Relaxed structures from a DFT study of randomly placed W atoms on Si sites in W5Si3 (I4/mcm); 6.2 per 100 lattice sites, or 17% of the Si sites

They can include metastable forms, forms that only their symmetry keeps from distorting, and reference structures, such as a clean host or a free molecule. Many lattices were held, and may come from another functional. Learned potentials proposed many of the starting structures, and made any amorphous part.

A periodic cell (60 Si and 132 W atoms), relaxed in PBEsol with the lattice free:
192
Lattice="-9.696 -9.6874 -0.0222 -9.6912 9.6825 0.0174 -0.0037 -0.0305 -14.8339" pbc="T T T"
W -8.984 -7.544 -14.81
W -7.19 -5.567 -14.841
W -12.348 -4.117 -14.815
Si -8.077 -3.211 -14.811
W -5.6 -2.557 -14.82
Si -3.219 -1.645 -14.819
W -7.538 -0.727 -14.832
W -11.837 0.697 -14.831
Si -16.182 1.645 -14.815
Si -11.33 3.165 -14.774
W -7 4.057 -14.82
W -10.436 7.526 -14.792
Si -9.709 -9.687 -13.595
Si -14.516 -4.88 -13.625
W -9.731 -4.876 -13.617
W -14.555 -0.055 -13.622
Si -9.689 -0.041 -13.606
W -4.857 -0.018 -13.603
W -14.521 4.814 -13.633
W -9.702 4.808 -13.583
Si -16.235 -1.714 -12.528
W -11.881 -0.768 -12.458
W -10.426 -7.538 -12.37
Si -8.073 -6.512 -12.365
W -12.31 -5.593 -12.431
Si -11.352 -3.244 -12.363
W -13.842 -2.643 -12.353
W -4.103 -2.64 -12.352
W -9 -2.216 -12.363
W -7.515 0.68 -12.398
Si -3.21 1.608 -12.412
W -10.378 2.133 -12.366
W -15.276 2.592 -12.358
W -5.577 2.592 -12.37
Si -8.054 3.179 -12.444
W -7.049 5.489 -12.392
W -9.019 7.514 -12.37
W -7.079 -4.149 -12.338
Si -6.492 -1.66 -12.282
W -2.179 -0.746 -12.329
W -17.211 0.675 -12.302
Si -12.908 1.613 -12.328
W -12.326 4.113 -12.27
Si -11.321 6.444 -12.307
W -14.607 -0.097 -11.159
Si -9.702 -0.033 -11.171
W -9.7 -4.866 -11.134
Si -4.857 -4.866 -11.145
W -4.823 -0.025 -11.118
Si -0.012 -0.023 -11.111
W -9.683 4.815 -11.108
W -4.82 4.779 -11.117
W -12.06 0.444 -10.064
W -8.812 2.196 -10.016
W -8.975 -7.517 -9.918
Si -11.313 -6.523 -9.873
W -7.055 -5.612 -9.929
W -12.305 -4.203 -9.872
W -15.32 -2.663 -9.878
W -5.538 -2.7 -9.888
W -10.445 -2.2 -9.943
Si -3.192 -1.683 -9.891
W -17.23 -0.758 -9.888
W -7.512 -0.665 -9.855
W -2.17 0.688 -9.887
Si -16.202 1.578 -9.892
Si -6.4 1.622 -9.887
W -13.905 2.611 -9.894
W -12.345 5.492 -9.85
Si -8.069 6.465 -9.941
Si -8.051 -3.185 -9.815
Si -12.961 -1.794 -9.799
W -4.078 2.6 -9.839
W -11.312 2.906 -9.79
W -7.051 4.154 -9.794
W -10.398 7.461 -9.846
W -9.719 -4.843 -8.657
W -14.561 -0.051 -8.662
W -9.879 0.248 -8.71
Si -14.542 4.791 -8.657
Si -14.539 -4.864 -8.64
W -4.787 -0.007 -8.639
W -9.65 4.831 -8.631
Si -9.689 9.66 -8.637
Si -12.844 1.633 -7.604
Si -8.084 -6.521 -7.46
W -7.032 -4.251 -7.476
W -9.125 -2.18 -7.498
W -6.597 -1.73 -7.459
W -2.186 -0.751 -7.483
W -5.552 2.614 -7.451
W -10.399 -7.549 -7.427
W -12.366 -5.575 -7.415
W -13.875 -2.71 -7.396
W -4.084 -2.705 -7.449
Si -16.19 -1.641 -7.36
W -17.212 0.697 -7.443
W -7.517 0.753 -7.411
W -15.272 2.615 -7.419
W -12.371 4.11 -7.401
W -7.036 5.576 -7.392
Si -11.313 6.446 -7.432
W -8.966 7.498 -7.402
Si -11.396 -3.209 -7.311
W -11.937 -0.711 -7.325
Si -3.17 1.632 -7.28
Si -7.999 3.235 -7.341
W -10.304 2.324 -7.245
W -9.687 -4.85 -6.192
W -14.546 0.008 -6.19
Si -9.706 0.021 -6.199
W -4.821 -0.013 -6.181
Si -14.548 4.814 -6.17
Si -4.877 4.809 -6.174
W -9.657 4.905 -6.15
Si -9.688 9.647 -6.181
Si -7.991 -3.17 -5.162
W -8.935 -7.548 -4.991
W -7.091 -5.549 -4.966
W -5.519 -2.651 -4.996
Si -3.221 -1.674 -4.966
W -7.544 -0.682 -4.983
Si -16.177 1.63 -4.965
Si -6.506 1.61 -4.953
W -13.844 2.612 -5.007
W -7.04 4.096 -4.958
W -10.425 7.497 -4.978
W -11.417 -6.615 -4.912
W -12.355 -4.21 -4.949
W -15.294 -2.718 -4.931
W -10.291 -2.187 -4.936
W -12.828 -1.722 -4.919
W -17.213 -0.697 -4.936
W -2.171 0.563 -4.937
W -11.842 0.774 -4.933
W -8.964 2.199 -4.898
W -4.246 2.656 -4.923
Si -11.333 3.242 -4.928
W -12.331 5.562 -4.941
Si -8.049 6.5 -4.797
W -9.667 -4.809 -3.732
W -14.54 -0.005 -3.718
Si -9.679 0.019 -3.71
W -4.862 -0.001 -3.714
W -14.53 4.807 -3.653
W -9.672 4.843 -3.677
Si -4.869 4.826 -3.699
Si -9.694 9.663 -3.709
Si -11.323 -3.137 -2.576
Si -6.508 -1.641 -2.555
W -10.278 -7.494 -2.496
Si -8.025 -6.457 -2.473
W -12.352 -5.428 -2.472
W -7.164 -4.1 -2.477
W -13.803 -2.698 -2.522
W -11.855 -0.668 -2.482
W -2.147 -0.739 -2.451
W -17.256 0.739 -2.488
Si -12.881 1.632 -2.486
W -3.112 1.737 -2.506
W -15.252 2.507 -2.46
W -5.613 2.681 -2.457
Si -8.077 3.162 -2.458
W -7.031 5.424 -2.459
Si -11.365 6.463 -2.494
W -4.135 -2.524 -2.418
W -8.985 -2.138 -2.443
W -16.287 -1.745 -2.444
W -7.492 0.692 -2.439
W -10.393 2.156 -2.449
W -12.211 4.114 -2.428
W -9.118 7.5 -2.447
W -9.749 -4.814 -1.26
W -14.526 -0.043 -1.257
Si -9.7 -9.667 -1.244
Si -14.523 -4.852 -1.241
W -4.864 -4.849 -1.239
Si -9.685 0.003 -1.232
W -4.875 0.025 -1.246
W -9.656 4.832 -1.208
Si -11.354 -6.496 -0.13
Si -12.856 -1.61 -0.057
W -15.121 -2.67 -0.018
W -10.399 -2.188 -0.011
W -17.209 -0.576 -0.01
W -2.173 0.696 -0.01
Si -6.487 1.632 -0.009
W -8.975 2.188 0.001
W -13.809 2.514 -0.002
W -4.145 2.67 -0.021
W -12.216 5.59 -0.012
W -7.939 6.588 -0.027

A periodic cell (60 Si and 132 W atoms), relaxed in PBEsol with the lattice free:
192
Lattice="-9.6495 9.6768 0.0256 4.792 4.8386 12.3601 9.7047 9.7189 -5.0075" pbc="T T T"
Si 9.67 9.707 -3.758
Si 4.899 14.568 -3.758
W 0.025 14.541 -3.709
W 8.976 11.876 -2.55
Si 1.674 12.831 -2.641
W 7.056 13.838 -2.572
W 5.557 7.056 -2.512
Si 3.2 8.061 -2.535
W 7.508 8.965 -2.51
W 2.17 10.37 -2.541
Si 6.494 11.342 -2.486
W -0.712 11.878 -2.476
W 4.191 12.387 -2.542
W -2.611 13.825 -2.49
W 2.666 15.125 -2.497
Si -1.622 16.158 -2.472
W 0.649 17.188 -2.458
W 3.163 17.669 -2.462
Si 4.843 4.875 -1.259
Si 0.004 9.683 -1.286
W 4.846 9.706 -1.304
Si 9.652 9.692 -1.287
Si 4.888 14.561 -1.304
W -4.867 9.733 -1.201
W 0.069 14.526 -1.248
W 4.519 16.963 -0.155
Si 1.613 6.477 -0.095
W 4.132 7.094 -0.067
W -0.734 7.526 -0.106
Si 6.515 8.078 -0.086
W 2.177 8.95 -0.075
W 7.514 10.425 -0.066
Si 3.214 11.257 -0.089
W 0.688 11.844 -0.052
W 10.303 11.818 -0.053
W -4.151 12.32 -0.069
Si 8.016 12.906 -0.089
W 2.647 13.635 -0.091
W 7.081 15.234 -0.068
W 0.699 2.168 -0.01
Si -1.63 3.188 0.016
W 2.615 4.147 -0.014
W -2.642 5.548 -0.029
Si -3.194 8.065 -0.014
W -2.153 10.454 -0.027
W 5.539 12.379 -0.009
Si -1.628 12.919 -0.01
W -2.57 15.264 -0.03
W 2.02 16.168 0.006
W -0.618 17.184 0.008
W 2.191 18.736 -0.034
W -5.569 7.033 0.092
W -7.5 9.013 0.084
Si -6.479 11.34 0.055
W -0.038 4.841 1.188
Si 0.015 9.696 1.172
W 4.861 9.726 1.167
W 0.056 14.513 1.214
W 9.675 14.496 1.177
W 4.629 14.775 1.159
Si 0.035 19.371 1.227
W -4.811 9.688 1.265
W -4.79 14.549 1.271
Si 8.077 16.293 2.239
Si 3.274 17.651 2.232
W 0.752 7.544 2.297
Si -3.165 11.387 2.348
Si 1.614 3.176 2.369
W 2.481 5.561 2.441
W 5.684 7.18 2.352
Si 3.254 8.062 2.401
W -2.168 9.034 2.402
W 7.547 9.052 2.405
W 2.2 10.39 2.394
Si 6.477 11.412 2.368
W 8.924 11.851 2.44
W 4.124 12.365 2.423
Si 11.216 12.747 2.423
W 7.036 13.918 2.392
W 0.797 17.225 2.438
Si -1.583 6.495 2.475
W -4.001 7.012 2.457
W -7.535 10.409 2.511
W -0.684 11.861 2.47
W -5.531 12.244 2.488
Si 1.633 12.833 2.454
W -2.542 13.872 2.512
Si -1.524 16.208 2.479
W 2.226 20.014 2.527
W 2.549 15.134 2.622
W 5.643 16.764 2.558
W 4.918 9.789 3.633
W 0.009 4.774 3.682
W 4.706 4.915 3.716
Si -0.002 9.665 3.653
W -4.76 9.755 3.731
W 0.037 14.519 3.708
Si 4.832 14.543 3.678
W 9.567 14.524 3.678
Si 0.042 19.382 3.712
W 4.794 19.361 3.711
W 4.385 7.349 4.746
W -0.31 7.235 4.759
W 2.173 8.875 4.819
W -2.204 10.618 4.835
Si 3.199 11.288 4.844
W 2.487 3.939 4.881
Si 6.647 8.166 4.913
W 7.524 10.485 4.893
W 5.545 12.389 4.902
Si 8.001 12.923 4.915
W -2.599 15.34 4.945
W 4.111 16.743 4.925
W 9.017 17.229 4.894
Si 3.17 20.974 4.928
W -2.732 8.118 5.041
Si -6.487 11.261 5.009
W 0.701 11.842 4.965
W 10.346 11.886 4.952
Si -1.653 13.002 4.965
W 12.312 13.746 5.009
W 2.653 13.759 4.989
W 6.973 15.228 4.952
Si 1.658 16.152 4.969
W -0.62 17.209 4.957
W 2.187 18.624 4.969
W -4.233 12.402 5.087
Si 6.52 17.747 5.066
Si 1.996 6.361 5.341
W -0.268 9.473 6.127
W 4.916 9.727 6.127
W 4.55 5.169 6.206
W -4.795 9.72 6.223
W 0.068 14.511 6.19
Si 4.788 14.527 6.151
W 9.629 14.525 6.152
Si 0.032 19.4 6.184
W 4.852 19.414 6.183
W 2.313 10.205 7.164
W 3.289 7.7 7.301
W -0.791 11.948 7.333
W 10.421 17.234 7.35
W 7.548 9.053 7.39
Si 6.441 11.343 7.401
W 8.912 11.887 7.385
W 4.104 12.355 7.397
Si 11.258 12.903 7.406
W 6.951 13.785 7.4
W -2.732 13.922 7.372
W 2.602 15.237 7.406
W 12.297 15.245 7.392
Si -1.519 16.175 7.377
W 7.931 16.291 7.36
W 5.418 16.709 7.391
W 0.742 17.226 7.431
Si 3.181 17.76 7.386
W 7.484 18.799 7.368
W 2.186 20.107 7.406
W 4.08 22.039 7.417
W 5.773 7.108 7.459
W 0.705 7.399 7.477
Si -3.273 11.428 7.548
W -5.629 12.339 7.473
Si 6.446 21.095 7.493
Si 1.615 12.752 7.576
W 2.444 5.231 7.673
W -2.311 9.117 7.663
W 4.841 9.656 8.612
Si 9.673 9.724 8.642
Si 4.773 14.526 8.626
W 9.648 14.548 8.605
Si 4.791 4.835 8.675
W 0.254 9.896 8.676
W -0.03 14.526 8.667
W 2.872 11.275 9.737
W 7.466 10.417 9.849
W 5.485 12.334 9.832
W 4.157 6.974 9.891
Si 6.452 8.087 9.946
W 2.213 8.752 9.861
Si -1.81 12.981 9.87
W 2.604 13.872 9.875
W -2.7 15.298 9.895
Si 1.601 16.182 9.887
W -0.727 17.203 9.866
Si 1.586 6.366 9.96
W -2.225 10.493 9.963
W 0.43 12.061 10.044
W -4.226 12.323 9.967
Si -0.018 9.697 11.141
W 4.766 9.69 11.075
Si -4.863 14.491 11.185

A periodic cell (60 Si and 132 W atoms), relaxed in PBEsol with the lattice free:
192
Lattice="-0.0123 -9.643 -9.8897 -9.6806 9.6649 -4.9782 9.6947 9.6825 -4.9713" pbc="T T T"
Si -0.013 9.68 -18.602
W 0.619 7.439 -17.513
Si -1.684 6.464 -17.377
W 2.62 5.565 -17.249
W -0.039 4.843 -16.12
Si 4.836 4.845 -16.117
Si -4.839 4.858 -16.123
W 0.09 9.493 -16.085
W -6.526 1.738 -14.856
W 0.718 2.22 -14.888
W -4.066 2.693 -14.9
W -2.671 5.517 -14.876
W 1.626 6.697 -14.899
W 4.201 7.042 -14.873
Si -3.295 8.055 -14.913
W -2.221 10.386 -14.92
W 0.635 11.903 -14.902
W 7.487 0.631 -14.849
W -2.197 0.684 -14.844
Si 3.202 1.768 -14.759
W 5.483 2.678 -14.793
Si -1.617 3.18 -14.847
W 2.655 4.192 -14.846
W -0.894 7.466 -14.793
W 2.307 9.123 -14.779
W 0.17 -0.234 -13.654
W 0.019 14.554 -13.693
W -4.851 -0.013 -13.618
W 4.84 0.042 -13.609
Si -4.823 4.84 -13.643
W 0.007 4.835 -13.634
Si 4.838 4.874 -13.609
Si -0.008 9.706 -13.63
Si 3.131 -1.602 -12.483
W -0.676 11.948 -12.47
Si 1.7 12.876 -12.521
W 2.685 -4.085 -12.393
Si -1.701 -3.193 -12.376
W -4.183 -2.667 -12.429
W 5.526 -2.616 -12.366
W -2.21 -0.7 -12.394
W 7.448 -0.701 -12.378
W -7.472 0.662 -12.442
Si -3.172 1.64 -12.415
Si 6.494 1.675 -12.393
W -0.679 2.186 -12.439
W 9.005 2.197 -12.379
W -5.475 2.691 -12.402
Si -8.005 3.14 -12.419
W -2.643 4.122 -12.402
W 7.002 4.169 -12.391
W -7.023 5.444 -12.4
W 2.676 5.563 -12.412
W -4.079 6.988 -12.422
W 5.537 7.039 -12.372
W 0.68 7.458 -12.393
Si 3.201 8.042 -12.437
W -2.229 8.986 -12.449
Si -3.148 11.324 -12.414
Si -6.527 -1.655 -12.288
W 2.215 0.788 -12.331
W 4.122 2.714 -12.346
Si 1.64 3.235 -12.346
Si -1.633 6.458 -12.324
W 2.25 10.393 -12.336
W 0.62 -2.294 -12.197
W -4.811 0.013 -11.158
Si -0.011 0.004 -11.151
Si -4.811 4.856 -11.166
W -4.821 9.723 -11.168
W -0.032 9.715 -11.166
W 4.86 9.683 -11.162
W -0.03 14.511 -11.229
W 0.031 -4.813 -11.116
W 4.779 0.049 -11.135
W 0.04 4.841 -11.144
Si 4.842 4.884 -11.137
W 2.518 14.014 -10.136
Si -1.596 3.229 -9.95
Si -8.043 6.545 -10.045
W -5.537 7.028 -9.951
W -2.656 15.194 -9.966
Si 1.578 16.227 -10.015
W -0.763 17.158 -10.002
W 0.665 -7.488 -9.894
W -1.724 -6.528 -9.887
W 2.641 -5.43 -9.913
W -2.706 -4.058 -9.89
W 4.11 -2.662 -9.897
W -0.764 -2.175 -9.866
Si -3.21 -1.603 -9.921
W 2.186 -0.657 -9.912
W -2.169 0.719 -9.915
W -6.504 1.787 -9.929
W 0.692 2.166 -9.891
W -4.019 2.705 -9.917
W 5.535 2.697 -9.932
Si 8.009 3.218 -9.943
W 2.673 4.191 -9.867
W -7.034 4.261 -9.92
W -2.66 5.569 -9.928
W 7.037 5.577 -9.908
Si 1.645 6.511 -9.899
W 4.141 7.048 -9.89
W -0.726 7.466 -9.879
Si 6.489 8.045 -9.94
Si -3.215 8.058 -9.921
W 2.235 8.977 -9.87
W -2.219 10.39 -9.858
W 3.232 11.569 -9.886
W 0.643 11.914 -9.909
W -4.112 12.359 -9.901
Si -1.653 12.879 -9.94
Si 1.639 -3.129 -9.754
Si 3.182 1.708 -9.77
W 0.005 -4.827 -8.651
W -4.799 0.018 -8.66
Si -0.021 0.002 -8.682
W 4.835 0.046 -8.656
Si -4.821 4.872 -8.698
W 0.007 4.854 -8.665
Si 4.848 4.869 -8.677
W -4.877 9.704 -8.692
Si -0.005 9.683 -8.671
W 4.932 9.698 -8.684
W 0.016 14.495 -8.719
Si -3.179 1.628 -7.491
W -5.476 2.697 -7.462
W -2.66 4.123 -7.45
W 7.01 4.14 -7.474
W -7.041 5.607 -7.52
Si -1.663 6.459 -7.488
Si 8.043 6.485 -7.475
W -4.144 7.037 -7.463
W 5.578 7.022 -7.459
W -8.973 7.49 -7.488
Si -6.491 8.066 -7.486
W 7.529 8.965 -7.484
W 2.185 10.399 -7.512
W -5.531 12.346 -7.462
Si 1.706 12.876 -7.524
W -2.656 13.788 -7.456
Si -1.681 -3.206 -7.428
W 0.604 -2.173 -7.411
W 3.141 -1.705 -7.422
W -2.179 -0.717 -7.413
W 2.171 0.677 -7.431
W -0.738 2.166 -7.435
W 4.257 2.667 -7.42
W 1.732 3.171 -7.434
W 2.701 5.637 -7.388
W 0.688 7.489 -7.445
Si 3.236 8.076 -7.447
W -2.182 8.95 -7.44
W -7.506 10.393 -7.431
Si -3.195 11.3 -7.417
Si 6.595 11.331 -7.351
W -0.691 11.866 -7.448
W 4.247 12.187 -7.322
Si -4.848 4.855 -6.254
W -0.009 -4.837 -6.203
Si -0.01 0.001 -6.191
W -0.012 4.862 -6.191
Si 4.865 4.855 -6.197
W -4.838 9.662 -6.219
Si 0.011 9.679 -6.228
W 4.926 9.674 -6.215
W 2.366 9.173 -5.106
W 2.182 -0.65 -4.972
W -2.145 0.688 -4.961
Si 3.201 1.702 -5.006
W 0.719 2.172 -5.006
W -3.946 2.61 -5.045
W 2.677 4.188 -4.965
W -5.606 7.006 -5.007
W 4.196 7.045 -4.974
W -0.869 7.44 -5.044
Si -3.281 7.997 -4.985
W -7.527 8.93 -5.032
W -0.737 -2.175 -4.942
Si -1.566 3.199 -4.935
W -2.703 5.482 -4.946
W 1.626 6.736 -4.875
Si 6.479 8.002 -4.938
W -5.047 4.585 -3.777
Si 0.02 0.004 -3.728
W -0.005 4.816 -3.703
Si 4.86 4.859 -3.725
W -0.655 2.156 -2.464
Si 1.673 3.207 -2.466
W -2.633 4.143 -2.458
Si -0.012 -0.028 -1.259
